Relaxed point defects in MgSiSe3 (Cmc21)

Each is one defect in a periodic cell, named by the atoms that it adds and removes. Nearby atoms may have rearranged, and its site needn't be the most stable one. Unless it was free, the lattice is the bulk crystal's, which may come from another functional.

Se in place of one Mg atom (Mg9Se31Si10, charge -1, atomic moments summing to 0.6 μB), relaxed in r2SCAN+rVV10:
50
Lattice="7.4329 0 -6.266 5.5747 10.2288 0 11.1493 0 6.266" pbc="T T T"
Se 9.244 4.447 -4.571
Se 11.128 1.32 -4.406
Se 14.879 8.033 -4.406
Se 11.138 8.063 -4.399
Se 7.463 1.163 -4.217
Si 5.656 2.476 -3.549
Si 9.249 2.474 -3.505
Si 12.981 2.451 -3.512
Mg 9.279 6.661 -3.174
Mg 12.995 6.743 -3.104
Mg 16.756 6.73 -3.049
Se 16.387 1.929 -1.431
Se 7.428 5.813 -1.412
Se 11.145 5.801 -1.39
Se 14.854 5.841 -1.389
Se 13.024 2.247 -1.298
Se 5.544 2.284 -1.317
Se 9.307 2.266 -1.277
Se 18.559 5.935 -1.284
Se 9.304 8.943 -1.261
Se 12.989 8.98 -1.247
Se 20.456 9.039 -1.248
Se 16.656 9.085 -1.232
Si 7.433 7.817 -0.347
Si 11.151 7.806 -0.333
Si 14.861 7.86 -0.326
Si 18.553 7.948 -0.319
Mg 7.42 3.545 -0.005
Mg 11.154 3.539 0.041
Mg 3.691 3.606 0.085
Mg 14.915 3.623 0.09
Se 7.322 1.284 1.719
Se 14.992 1.284 1.707
Se 5.588 4.487 1.738
Se 16.804 4.463 1.679
Se 11.158 1.231 1.823
Se 9.281 4.427 1.769
Se 13.013 4.406 1.786
Se 11.138 8.05 1.867
Se 14.83 8.033 1.884
Se 18.569 8.153 1.902
Si 9.227 2.34 2.65
Si 13.104 2.306 2.658
Mg 16.721 6.666 3.092
Mg 12.948 6.719 3.224
Se 13.371 1.859 4.845
Se 14.864 5.828 4.872
Se 16.722 8.981 5.023
Se 11.191 2.936 5.065
Si 14.853 7.847 5.925

Mg in place of one Se atom (Mg11Se29Si10, charge +2), relaxed in r2SCAN+rVV10:
50
Lattice="7.4329 0 -6.266 5.5747 10.2288 0 11.1493 0 6.266" pbc="T T T"
Se 9.221 4.326 -4.614
Se 7.377 1.176 -4.458
Se 14.834 8.031 -4.502
Se 11.119 1.215 -4.434
Se 10.981 7.908 -4.445
Si 9.24 2.314 -3.525
Si 5.615 2.372 -3.498
Si 12.962 2.4 -3.519
Mg 13.078 6.676 -3.113
Mg 9.507 6.197 -2.94
Se 7.395 5.767 -1.521
Se 14.947 5.847 -1.448
Se 18.594 5.906 -1.371
Se 9.229 8.917 -1.41
Se 5.531 2.088 -1.316
Se 9.241 2.158 -1.32
Se 12.963 2.184 -1.314
Se 16.663 2.179 -1.311
Se 11.335 5.761 -1.288
Se 13.032 8.994 -1.327
Se 16.751 9.031 -1.268
Se 20.45 9.035 -1.29
Si 7.382 7.785 -0.428
Si 11.211 7.848 -0.395
Si 14.92 7.863 -0.395
Si 18.567 7.89 -0.176
Mg 18.52 3.542 -0.121
Mg 14.793 3.595 -0.113
Mg 3.687 3.421 -0.007
Mg 11.093 3.432 0.033
Mg 7.383 3.46 -0.006
Se 5.515 4.424 1.689
Se 9.241 4.433 1.695
Se 16.679 4.37 1.678
Se 12.96 4.466 1.722
Se 7.387 1.258 1.821
Se 11.108 1.274 1.84
Se 14.767 1.381 1.761
Se 14.99 8.049 1.833
Se 11.137 8.182 1.789
Mg 19.845 9.08 1.92
Si 9.216 2.422 2.757
Si 12.895 2.478 2.789
Mg 9.347 6.759 3.109
Mg 12.974 6.778 3.093
Mg 16.561 6.506 3.192
Se 14.76 5.735 4.861
Se 12.954 2.117 4.963
Se 16.676 8.928 4.954
Si 14.793 7.782 5.805

Mg in place of one Se atom (Mg11Se29Si10, charge +4), loosely relaxed in r2SCAN+rVV10:
50
Lattice="7.4329 0 -6.266 5.5747 10.2288 0 11.1493 0 6.266" pbc="T T T"
Se 9.228 4.305 -4.614
Se 10.82 7.93 -4.466
Se 14.801 8.127 -4.507
Se 7.383 1.132 -4.428
Se 11.147 1.22 -4.418
Si 9.25 2.296 -3.512
Si 12.977 2.429 -3.513
Si 5.608 2.283 -3.415
Mg 12.953 6.776 -3.363
Mg 9.549 6.099 -2.874
Se 7.392 5.729 -1.481
Se 9.219 8.901 -1.38
Se 20.336 8.931 -1.446
Se 13.145 8.952 -1.427
Se 9.243 2.163 -1.31
Se 16.659 2.156 -1.292
Se 12.989 2.262 -1.307
Se 11.567 5.756 -1.336
Se 16.767 9.29 -1.316
Se 5.539 1.961 -1.244
Se 15.543 5.925 -1.234
Se 17.998 5.981 -1.115
Si 11.289 7.843 -0.47
Si 7.35 7.759 -0.433
Si 15.062 8.086 -0.354
Si 18.468 8.196 -0.108
Mg 18.507 3.337 0.039
Mg 3.71 3.369 -0.004
Mg 7.376 3.408 0.003
Mg 11.087 3.434 0.024
Mg 14.838 3.511 -0.007
Se 5.534 4.444 1.657
Se 9.251 4.453 1.68
Se 12.956 4.499 1.702
Se 11.231 8.269 1.707
Se 7.408 1.285 1.846
Se 14.762 1.35 1.795
Se 16.683 4.298 1.806
Se 11.124 1.326 1.86
Se 15.184 8.177 1.865
Mg 19.691 9.121 2.172
Si 9.233 2.447 2.78
Si 12.917 2.506 2.805
Mg 9.365 6.865 2.76
Mg 13.116 6.887 2.846
Mg 16.467 6.388 3.323
Se 14.458 5.699 4.855
Se 12.958 2.112 4.972
Se 16.599 8.85 4.96
Si 14.665 7.751 5.797

Mg in place of one Se atom (Mg11Se29Si10, charge -2), relaxed in r2SCAN+rVV10:
50
Lattice="7.4329 0 -6.266 5.5747 10.2288 0 11.1493 0 6.266" pbc="T T T"
Mg 7.362 0.039 -4.595
Se 9.297 4.328 -4.515
Se 14.807 8.254 -4.458
Se 11.094 8.068 -4.354
Si 9.244 2.102 -3.682
Si 5.55 1.934 -3.613
Si 13.064 2.473 -3.549
Mg 13.087 6.738 -3.146
Mg 9.331 6.64 -2.979
Se 18.536 5.861 -1.503
Se 9.305 2.195 -1.384
Se 5.527 2.283 -1.362
Se 16.716 2.427 -1.35
Se 11.289 5.766 -1.41
Se 14.942 5.812 -1.411
Se 9.784 9.027 -1.403
Se 13.032 2.22 -1.334
Se 7.4 6.072 -1.325
Se 13.195 8.986 -1.198
Se 16.751 9.01 -1.207
Se 20.275 9.018 -1.233
Si 7.47 8.391 -0.606
Si 11.331 7.821 -0.409
Si 14.973 7.811 -0.332
Si 18.534 7.821 -0.347
Si 22.152 7.964 -0.333
Mg 7.445 3.615 -0.219
Mg 18.633 3.742 -0.064
Mg 3.711 3.538 0.024
Mg 11.13 3.491 -0.047
Mg 14.813 3.522 0.055
Se 9.27 4.545 1.609
Se 16.756 4.112 1.717
Se 5.619 4.494 1.658
Se 3.92 1.258 1.805
Se 7.481 1.344 1.816
Se 11.046 1.332 1.848
Se 12.98 4.434 1.774
Se 11.219 8.047 1.811
Se 14.564 1.166 1.857
Se 18.57 7.833 1.867
Se 14.978 7.931 1.891
Si 9.247 2.546 2.708
Si 12.899 2.401 2.809
Mg 16.753 6.361 3.07
Mg 13.018 6.749 3.148
Mg 9.25 6.853 3.052
Se 14.841 5.915 4.914
Se 12.951 2.18 5.035
Se 16.257 9.414 5.28

Mg in place of one Se atom (Mg11Se29Si10, charge -4), loosely relaxed in r2SCAN+rVV10:
50
Lattice="7.4329 0 -6.266 5.5747 10.2288 0 11.1493 0 6.266" pbc="T T T"
Mg 7.796 0.362 -5.405
Se 9.166 4.367 -4.485
Se 13.003 4.446 -4.482
Se 14.778 8.28 -4.52
Se 11.378 1.222 -4.37
Se 11.032 7.803 -4.44
Si 8.5 2.305 -3.527
Si 13.02 2.371 -3.478
Si 6.171 2.725 -3.37
Mg 13.056 6.717 -3.173
Mg 9.225 6.612 -3.039
Se 18.48 5.918 -1.462
Se 16.707 2.441 -1.402
Se 11.235 5.703 -1.419
Se 14.887 5.774 -1.408
Se 9.73 8.98 -1.38
Se 9.188 2.218 -1.322
Se 5.426 2.355 -1.281
Se 7.387 6.009 -1.316
Se 13.121 8.919 -1.283
Se 13.074 2.196 -1.23
Se 16.651 9.027 -1.228
Se 20.227 9.002 -1.194
Si 7.519 8.292 -0.646
Si 11.298 7.737 -0.419
Si 14.894 7.781 -0.362
Si 22.005 7.752 -0.387
Si 18.446 7.894 -0.304
Mg 11.145 3.411 0.02
Mg 7.361 3.543 -0.026
Mg 18.485 3.802 -0.028
Mg 14.931 3.398 0.223
Mg 3.582 3.319 0.27
Se 16.457 1.152 1.516
Se 9.275 4.585 1.595
Se 10.917 1.244 1.838
Se 16.688 4.658 1.753
Se 11.217 7.926 1.803
Se 14.799 7.972 1.849
Se 7.459 1.347 1.87
Se 12.994 4.098 1.881
Se 18.529 8.124 1.909
Si 9.249 2.566 2.661
Si 13.055 1.849 2.876
Mg 12.993 6.447 3.025
Mg 9.187 6.854 3.06
Mg 16.678 6.798 3.281
Se 14.728 5.72 4.886
Se 16.152 9.05 4.991
Se 12.742 2.058 5.273

Mg in place of one Se atom (Mg11Se29Si10, charge +1, atomic moments summing to 0.5 μB), loosely relaxed in r2SCAN+rVV10:
50
Lattice="7.4329 0 -6.266 5.5747 10.2288 0 11.1493 0 6.266" pbc="T T T"
Se 7.395 1.183 -4.455
Se 9.241 4.378 -4.548
Se 11.114 1.228 -4.414
Se 10.935 7.916 -4.436
Si 5.609 2.348 -3.491
Si 9.239 2.348 -3.509
Si 12.97 2.404 -3.506
Mg 13.081 6.735 -3.114
Mg 9.445 6.292 -2.794
Se 8.928 8.826 -1.646
Se 7.307 5.669 -1.485
Se 14.983 5.833 -1.492
Se 18.591 5.882 -1.373
Se 5.513 2.04 -1.308
Se 9.264 2.179 -1.305
Se 12.976 2.182 -1.303
Se 16.688 2.192 -1.304
Se 11.383 5.81 -1.279
Se 13.232 8.998 -1.324
Se 16.83 9.015 -1.292
Se 20.431 9.015 -1.295
Si 7.257 7.752 -0.512
Si 15.021 7.846 -0.428
Si 11.328 7.96 -0.416
Si 18.594 7.873 -0.191
Mg 14.811 3.61 -0.118
Mg 18.547 3.568 -0.085
Mg 3.686 3.429 0.017
Mg 7.368 3.422 0.01
Mg 11.116 3.496 0.007
Se 5.527 4.421 1.702
Se 9.25 4.434 1.683
Se 16.677 4.355 1.696
Se 12.978 4.47 1.721
Se 7.403 8.019 1.687
Se 7.403 1.256 1.842
Se 11.123 1.289 1.843
Se 14.773 1.366 1.752
Se 15.045 8.01 1.808
Se 11.208 8.173 1.811
Mg 19.714 9.047 1.984
Si 9.236 2.436 2.763
Si 12.919 2.483 2.791
Mg 9.375 6.788 3.068
Mg 12.989 6.781 3.096
Mg 16.534 6.484 3.23
Se 14.717 5.712 4.884
Se 16.558 8.883 4.925
Se 12.955 2.139 4.971
Si 14.732 7.769 5.832

Mg in place of one Se atom (Mg11Se29Si10, charge +3, atomic moments summing to 0.7 μB), relaxed in r2SCAN+rVV10:
50
Lattice="7.4329 0 -6.266 5.5747 10.2288 0 11.1493 0 6.266" pbc="T T T"
Se 9.214 4.331 -4.591
Se 14.829 8.087 -4.505
Se 7.368 1.178 -4.444
Se 11.12 1.221 -4.427
Se 10.97 7.912 -4.438
Si 9.234 2.313 -3.515
Si 5.602 2.369 -3.479
Si 12.957 2.415 -3.516
Mg 13.115 6.686 -3.134
Mg 9.522 6.191 -2.905
Se 7.381 5.75 -1.504
Se 15.041 5.85 -1.429
Se 9.228 8.892 -1.409
Se 13.071 8.986 -1.356
Se 5.528 2.069 -1.298
Se 9.243 2.141 -1.306
Se 12.962 2.191 -1.305
Se 16.644 2.186 -1.3
Se 11.401 5.755 -1.286
Se 18.556 5.922 -1.315
Se 20.442 9.031 -1.323
Se 16.772 9.053 -1.291
Si 7.369 7.774 -0.424
Si 11.244 7.854 -0.414
Si 14.954 7.889 -0.385
Mg 18.511 3.51 -0.07
Mg 14.779 3.606 -0.077
Si 18.574 7.96 -0.144
Mg 3.682 3.405 0.008
Mg 11.085 3.443 0.049
Mg 7.381 3.456 0.002
Se 5.513 4.439 1.691
Se 16.665 4.378 1.711
Se 9.242 4.467 1.709
Se 7.391 1.281 1.834
Se 14.753 1.395 1.774
Se 12.945 4.495 1.752
Se 15.033 8.092 1.836
Se 11.156 8.246 1.761
Se 11.103 1.301 1.852
Mg 19.844 9.095 1.998
Si 9.214 2.449 2.767
Si 12.888 2.494 2.81
Mg 9.356 6.844 3.036
Mg 12.982 6.86 3.039
Mg 16.527 6.498 3.229
Se 14.651 5.727 4.867
Se 16.654 8.898 4.939
Se 12.941 2.106 4.982
Si 14.766 7.782 5.822

Mg in place of one Se atom (Mg11Se29Si10, charge -1, atomic moments summing to 0.4 μB), loosely relaxed in r2SCAN+rVV10:
50
Lattice="7.4329 0 -6.266 5.5747 10.2288 0 11.1493 0 6.266" pbc="T T T"
Mg 7.432 0.129 -4.501
Se 9.297 4.324 -4.542
Se 11.155 8.13 -4.391
Se 14.838 8.185 -4.413
Si 9.275 2.12 -3.666
Si 5.55 1.967 -3.623
Si 13.064 2.474 -3.53
Mg 9.296 6.632 -3.116
Mg 13.031 6.702 -3.096
Se 18.61 5.908 -1.483
Se 5.519 2.196 -1.358
Se 9.321 2.199 -1.376
Se 11.162 5.831 -1.42
Se 14.91 5.84 -1.402
Se 7.38 5.934 -1.382
Se 13.027 2.251 -1.321
Se 16.74 2.327 -1.309
Se 9.335 9.022 -1.285
Se 13.055 9.003 -1.255
Se 16.759 9.032 -1.254
Se 20.41 9.077 -1.245
Si 11.159 7.887 -0.412
Si 14.925 7.881 -0.384
Si 18.593 7.901 -0.378
Si 7.438 7.998 -0.414
Mg 7.433 3.473 -0.128
Mg 18.61 3.757 -0.079
Mg 3.741 3.541 0.008
Mg 11.12 3.525 -0.038
Mg 14.834 3.523 0.047
Se 16.758 4.149 1.721
Se 5.615 4.493 1.668
Se 9.264 4.515 1.661
Se 12.982 4.465 1.743
Se 14.586 1.185 1.842
Se 3.925 1.266 1.807
Se 7.478 1.33 1.832
Se 18.572 7.909 1.848
Se 14.934 8.022 1.844
Se 11.162 8.076 1.805
Se 11.073 1.337 1.854
Si 9.266 2.504 2.742
Si 12.923 2.435 2.787
Mg 16.711 6.432 2.96
Mg 9.302 6.786 3.128
Mg 13.034 6.778 3.102
Se 14.893 5.935 4.88
Se 12.964 2.262 5.013
Se 16.674 9.264 5.264
Si 14.832 7.974 5.887

Mg in place of one Se atom (Mg11Se29Si10, charge -3, atomic moments summing to 0.4 μB), relaxed in r2SCAN+rVV10:
50
Lattice="7.4329 0 -6.266 5.5747 10.2288 0 11.1493 0 6.266" pbc="T T T"
Mg 7.836 0.503 -5.352
Se 9.172 4.391 -4.504
Se 13.005 4.441 -4.471
Se 14.763 8.23 -4.494
Se 11.357 1.239 -4.364
Se 11.078 7.818 -4.442
Si 8.525 2.351 -3.499
Si 13.007 2.367 -3.459
Si 6.184 2.716 -3.355
Mg 16.645 6.803 -3.154
Mg 9.196 6.623 -3.123
Mg 13.004 6.665 -3.097
Se 18.547 5.955 -1.483
Se 16.718 2.418 -1.389
Se 11.133 5.757 -1.413
Se 14.867 5.81 -1.38
Se 7.346 5.865 -1.377
Se 9.201 2.21 -1.31
Se 5.405 2.302 -1.282
Se 9.371 8.959 -1.326
Se 13.014 8.956 -1.308
Se 16.661 9.044 -1.274
Se 13.054 2.201 -1.214
Se 20.374 9.049 -1.231
Si 7.438 7.943 -0.477
Si 11.163 7.801 -0.424
Si 14.855 7.85 -0.386
Si 18.523 7.952 -0.37
Mg 18.499 3.827 -0.063
Mg 7.342 3.418 0.031
Mg 11.135 3.433 0.04
Mg 14.917 3.363 0.225
Mg 3.605 3.336 0.269
Se 16.478 1.13 1.54
Se 9.253 4.572 1.61
Se 16.69 4.621 1.711
Se 10.931 1.253 1.847
Se 11.159 7.965 1.795
Se 14.787 8.047 1.835
Se 7.448 1.325 1.9
Se 12.993 4.135 1.872
Se 18.551 8.149 1.852
Si 9.249 2.55 2.674
Si 13.068 1.889 2.86
Mg 13.012 6.501 2.989
Mg 16.679 6.77 3.116
Se 14.8 5.765 4.849
Se 16.531 8.992 5.065
Se 12.765 2.097 5.263
Si 14.69 7.77 5.874

Mg in place of one Si atom (Mg11Se30Si9, charge -1, atomic moments summing to 0.6 μB), relaxed in r2SCAN+rVV10:
50
Lattice="7.4329 0 -6.266 5.5747 10.2288 0 11.1493 0 6.266" pbc="T T T"
Se 9.318 4.427 -4.572
Se 11.216 8.024 -4.482
Se 7.428 1.277 -4.436
Se 11.175 1.278 -4.442
Se 14.887 8.237 -4.226
Si 5.571 2.427 -3.508
Si 9.304 2.417 -3.516
Si 13.027 2.44 -3.526
Mg 13.091 6.7 -3.118
Mg 16.654 6.71 -3.095
Mg 9.325 6.695 -3.025
Se 7.457 5.707 -1.521
Se 14.886 5.742 -1.375
Se 11.24 5.779 -1.411
Se 18.543 5.774 -1.414
Se 9.545 9.01 -1.448
Se 9.308 2.132 -1.316
Se 5.578 2.159 -1.311
Se 13.011 2.179 -1.321
Se 16.714 2.208 -1.323
Se 20.354 8.928 -1.274
Se 13.083 8.947 -1.234
Se 16.736 8.949 -1.206
Si 11.163 7.844 -0.431
Mg 7.411 7.94 -0.404
Si 14.889 7.77 -0.349
Si 18.563 7.782 -0.333
Mg 7.442 3.58 -0.13
Mg 3.716 3.497 -0.027
Mg 11.144 3.512 -0.027
Mg 14.861 3.49 0.014
Mg 18.586 3.505 -0.003
Se 5.594 4.448 1.681
Se 12.991 4.425 1.72
Se 16.709 4.432 1.696
Se 9.282 4.456 1.683
Se 7.44 1.28 1.821
Se 11.136 1.285 1.815
Se 14.855 1.27 1.817
Se 11.084 8.046 1.81
Se 14.861 8.001 1.853
Se 18.62 8.009 1.866
Si 9.281 2.444 2.743
Si 13 2.405 2.762
Mg 12.957 6.702 3.148
Mg 16.745 6.683 3.245
Se 14.796 5.755 4.836
Se 16.454 9.01 4.804
Se 12.996 2.131 4.96
Si 14.845 7.822 5.814

Si in place of one Se atom (Mg10Se29Si11, charge -2), loosely relaxed in r2SCAN+rVV10:
50
Lattice="7.4329 0 -6.266 5.5747 10.2288 0 11.1493 0 6.266" pbc="T T T"
Si 7.433 1.104 -4.581
Se 9.345 4.471 -4.534
Se 11.159 1.304 -4.41
Se 14.885 8.028 -4.448
Se 11.139 8.057 -4.446
Si 5.784 2.328 -3.561
Si 9.081 2.335 -3.568
Si 12.981 2.432 -3.523
Mg 9.283 6.691 -3.182
Mg 13.006 6.713 -3.162
Se 7.441 5.801 -1.431
Se 11.154 5.828 -1.433
Se 14.857 5.809 -1.418
Se 18.583 5.777 -1.403
Se 5.526 2.24 -1.3
Se 9.32 2.249 -1.3
Se 13.041 2.234 -1.308
Se 16.757 2.197 -1.314
Se 9.289 8.981 -1.29
Se 13.012 8.999 -1.313
Se 16.726 8.969 -1.302
Se 20.436 8.961 -1.298
Si 7.439 7.809 -0.387
Si 11.164 7.838 -0.384
Si 14.861 7.829 -0.379
Si 18.58 7.799 -0.381
Mg 3.688 3.478 0.029
Mg 7.42 3.453 -0.041
Mg 11.148 3.517 -0.019
Mg 14.915 3.499 0.046
Mg 18.591 3.438 0.176
Se 5.604 4.461 1.704
Se 9.278 4.464 1.69
Se 12.985 4.47 1.691
Se 16.692 4.477 1.734
Se 7.419 1.294 1.839
Se 11.146 1.316 1.821
Se 14.862 1.317 1.816
Se 11.149 8.053 1.827
Se 14.855 8.077 1.827
Se 18.572 8.075 1.82
Si 13.046 2.435 2.748
Si 9.285 2.447 2.756
Mg 9.302 6.688 3.128
Mg 13.005 6.696 3.127
Mg 16.72 6.691 3.095
Se 14.87 5.798 4.843
Se 12.972 2.199 4.948
Se 16.722 8.951 4.945
Si 14.869 7.809 5.887

Si in place of one Se atom (Mg10Se29Si11, charge -1, atomic moments summing to 0.4 μB), relaxed in r2SCAN+rVV10:
50
Lattice="7.4329 0 -6.266 5.5747 10.2288 0 11.1493 0 6.266" pbc="T T T"
Si 7.43 1.156 -4.595
Se 9.301 4.418 -4.548
Se 14.866 8.065 -4.453
Se 11.19 1.283 -4.402
Se 11.144 8.061 -4.444
Si 5.679 2.327 -3.522
Si 9.185 2.328 -3.523
Si 13.004 2.428 -3.501
Mg 9.289 6.678 -3.175
Mg 13.012 6.714 -3.157
Se 7.44 5.793 -1.423
Se 11.155 5.811 -1.436
Se 14.869 5.808 -1.422
Se 18.582 5.823 -1.449
Se 5.533 2.195 -1.279
Se 9.32 2.2 -1.278
Se 13.032 2.21 -1.291
Se 16.741 2.212 -1.303
Se 9.286 8.972 -1.307
Se 13.011 8.984 -1.301
Se 16.728 8.984 -1.299
Se 20.446 8.986 -1.305
Si 7.433 7.815 -0.394
Si 11.151 7.827 -0.391
Si 14.873 7.826 -0.383
Si 18.591 7.831 -0.385
Mg 3.704 3.488 0.032
Mg 7.424 3.461 -0.029
Mg 11.15 3.519 -0.009
Mg 14.884 3.504 0.041
Mg 18.584 3.592 -0.003
Se 16.719 4.421 1.721
Se 5.592 4.45 1.711
Se 9.28 4.46 1.695
Se 12.99 4.461 1.708
Se 11.142 1.302 1.839
Se 14.82 1.29 1.845
Se 18.58 8.043 1.82
Se 11.152 8.055 1.814
Se 14.874 8.06 1.823
Se 7.44 1.288 1.859
Si 9.291 2.447 2.761
Si 13.015 2.433 2.767
Mg 9.284 6.721 3.106
Mg 13.019 6.719 3.112
Mg 16.724 6.671 3.102
Se 14.865 5.797 4.85
Se 16.72 8.947 4.928
Se 12.978 2.204 4.972
Si 14.869 7.818 5.882

Si in place of one Se atom (Mg10Se29Si11, charge -3, atomic moments summing to 0.4 μB), loosely relaxed in r2SCAN+rVV10:
50
Lattice="7.4329 0 -6.266 5.5747 10.2288 0 11.1493 0 6.266" pbc="T T T"
Si 7.436 1.115 -4.59
Se 9.351 4.479 -4.529
Se 11.139 8.027 -4.453
Se 14.885 7.997 -4.454
Se 11.161 1.314 -4.409
Si 5.79 2.336 -3.567
Si 9.077 2.347 -3.573
Si 12.989 2.435 -3.527
Mg 9.283 6.707 -3.158
Mg 13.006 6.729 -3.142
Se 7.437 5.792 -1.428
Se 11.156 5.818 -1.427
Se 14.858 5.799 -1.415
Se 18.582 5.766 -1.397
Se 5.526 2.242 -1.306
Se 13.039 2.235 -1.311
Se 16.758 2.2 -1.315
Se 9.318 2.255 -1.303
Se 16.727 8.935 -1.288
Se 20.431 8.934 -1.286
Se 9.293 8.953 -1.288
Se 13.012 8.962 -1.293
Si 7.444 7.826 -0.408
Si 14.857 7.844 -0.398
Si 18.577 7.815 -0.4
Si 11.156 7.853 -0.401
Mg 3.69 3.498 0.021
Mg 7.418 3.472 -0.048
Mg 11.147 3.534 -0.025
Mg 14.914 3.518 0.038
Mg 18.594 3.456 0.173
Se 5.604 4.464 1.707
Se 9.276 4.466 1.692
Se 12.987 4.473 1.694
Se 16.69 4.481 1.738
Se 7.426 1.294 1.832
Se 11.142 1.306 1.808
Se 14.857 1.332 1.819
Se 11.153 8.026 1.823
Se 14.852 8.052 1.821
Se 18.572 8.05 1.816
Si 13.033 2.44 2.746
Si 9.29 2.45 2.754
Mg 16.719 6.706 3.115
Mg 9.304 6.701 3.15
Mg 13.005 6.711 3.151
Se 14.871 5.791 4.848
Se 12.975 2.2 4.947
Se 16.729 8.917 4.962
Si 14.864 7.831 5.863

Si in place of one Mg atom (Mg9Se30Si11, charge +1, atomic moments summing to 0.6 μB), relaxed in r2SCAN+rVV10:
50
Lattice="7.4329 0 -6.266 5.5747 10.2288 0 11.1493 0 6.266" pbc="T T T"
Se 7.423 1.352 -4.559
Se 9.27 4.446 -4.629
Se 11.174 1.282 -4.458
Se 11.14 8.058 -4.443
Se 14.851 8.07 -4.435
Si 5.545 2.429 -3.535
Si 9.324 2.42 -3.548
Si 13.03 2.415 -3.499
Mg 12.997 6.733 -3.15
Mg 9.283 6.75 -3.129
Se 9.285 2.154 -1.354
Se 18.579 5.706 -1.36
Se 7.434 5.791 -1.429
Se 11.144 5.786 -1.443
Se 14.849 5.784 -1.441
Se 13.02 2.133 -1.296
Se 5.581 2.154 -1.339
Se 16.779 2.265 -1.258
Se 16.738 8.903 -1.304
Se 20.426 8.902 -1.313
Se 9.291 8.956 -1.273
Se 12.995 8.963 -1.285
Si 7.427 7.807 -0.368
Si 11.153 7.792 -0.361
Si 14.855 7.796 -0.377
Si 18.584 7.775 -0.34
Mg 11.153 3.502 -0.052
Mg 3.77 3.529 -0.016
Mg 7.437 3.509 -0.029
Mg 14.818 3.539 -0.023
Si 18.583 3.522 0.017
Se 16.742 4.449 1.643
Se 5.585 4.433 1.716
Se 9.302 4.436 1.681
Se 12.998 4.452 1.706
Se 14.871 8.049 1.822
Se 18.582 8.085 1.847
Se 7.453 1.248 1.884
Se 11.138 1.254 1.877
Se 14.827 1.274 1.873
Se 11.143 8.018 1.852
Si 9.308 2.444 2.755
Si 12.967 2.446 2.756
Mg 9.257 6.703 3.108
Mg 13.026 6.712 3.124
Mg 16.735 6.753 3.133
Se 14.883 5.778 4.822
Se 12.95 2.266 5.008
Se 16.715 8.957 4.968
Si 14.873 7.791 5.891

Si in place of one Mg atom (Mg19Se60Si21, charge +2), relaxed in r2SCAN+rVV10:
100
Lattice="0 0 12.532 -9.2911 -10.2288 0 9.2911 -10.2288 0" pbc="T T T"
Mg -1.859 -6.717 0
Mg 1.855 -6.716 0.002
Se 0.001 -19.04 1.58
Se -1.779 -16.032 1.561
Se 1.769 -16.032 1.559
Se -0.003 -5.793 1.715
Se -3.725 -12.412 1.825
Se 3.718 -12.416 1.825
Se -5.555 -8.96 1.806
Se 5.551 -8.958 1.805
Se -3.754 -5.79 1.751
Se 3.75 -5.791 1.756
Se -1.849 -2.152 1.837
Se 1.841 -2.149 1.837
Se -0.002 -12.389 1.859
Se -1.865 -8.961 1.852
Se 1.849 -8.958 1.854
Si -1.904 -18.061 2.694
Si 1.901 -18.058 2.699
Si -3.703 -7.817 2.79
Si -0.008 -7.805 2.78
Si 3.696 -7.823 2.786
Mg -5.604 -13.715 3.137
Mg -1.865 -13.688 3.143
Mg 1.858 -13.689 3.145
Mg 5.597 -13.717 3.138
Mg -0.003 -3.517 3.13
Se -3.714 -14.673 4.818
Se -0.005 -14.673 4.808
Se 3.707 -14.674 4.818
Se -1.847 -18.285 4.885
Se 1.841 -18.289 4.888
Se -1.864 -4.439 4.852
Se 1.858 -4.438 4.852
Se -5.581 -11.502 4.979
Se -1.85 -11.503 5.008
Se 1.845 -11.503 5.009
Se 5.573 -11.502 4.977
Se -3.72 -8.097 4.987
Se -0.003 -8.069 4.976
Se 3.714 -8.091 4.984
Se -0.005 -1.263 4.976
Si -3.726 -12.653 5.89
Si -0.003 -12.672 5.911
Si 3.721 -12.654 5.891
Si -1.856 -2.424 5.903
Si 1.847 -2.422 5.903
Mg -0.003 -16.928 6.194
Mg -5.558 -6.72 6.23
Mg 5.552 -6.719 6.233
Mg -1.856 -6.72 6.259
Mg 1.849 -6.719 6.261
Se -1.849 -16.007 7.925
Se 1.844 -16.009 7.924
Se -3.733 -5.812 7.974
Se -0.004 -5.811 7.984
Se 3.726 -5.809 7.976
Se -0.004 -19.204 8.142
Se -0.003 -12.478 8.132
Se -3.748 -12.4 8.09
Se 3.74 -12.402 8.091
Se -1.873 -8.972 8.125
Se 1.868 -8.973 8.126
Se -1.848 -2.167 8.103
Se 1.841 -2.166 8.103
Se -5.638 -8.987 8.223
Se 5.631 -8.985 8.227
Si -1.822 -17.989 9.001
Si 1.815 -17.991 8.999
Si -3.716 -7.813 9.045
Si -0.003 -7.822 9.045
Si 3.709 -7.811 9.046
Mg -1.924 -13.756 9.36
Mg 1.916 -13.758 9.361
Mg -5.609 -13.744 9.374
Mg 5.602 -13.747 9.373
Mg -0.003 -3.533 9.388
Se -3.738 -14.674 11.088
Se 3.732 -14.676 11.088
Se -1.864 -4.442 11.12
Se 1.857 -4.441 11.12
Se -0.004 -14.797 11.191
Se -1.826 -11.587 11.209
Se 1.82 -11.59 11.209
Se -5.576 -11.501 11.24
Se 5.569 -11.506 11.238
Se -3.726 -8.091 11.245
Se -0.001 -8.067 11.246
Se 3.722 -8.092 11.247
Se -0.004 -1.282 11.236
Se -1.778 -18.111 11.297
Se 1.768 -18.11 11.295
Si -3.733 -12.661 12.158
Si -0.004 -12.691 12.211
Si 3.727 -12.664 12.158
Si -1.86 -2.425 12.171
Si 1.854 -2.424 12.171
Si -0.004 -16.897 12.529
Mg -5.487 -6.675 12.508
Mg 5.479 -6.67 12.506
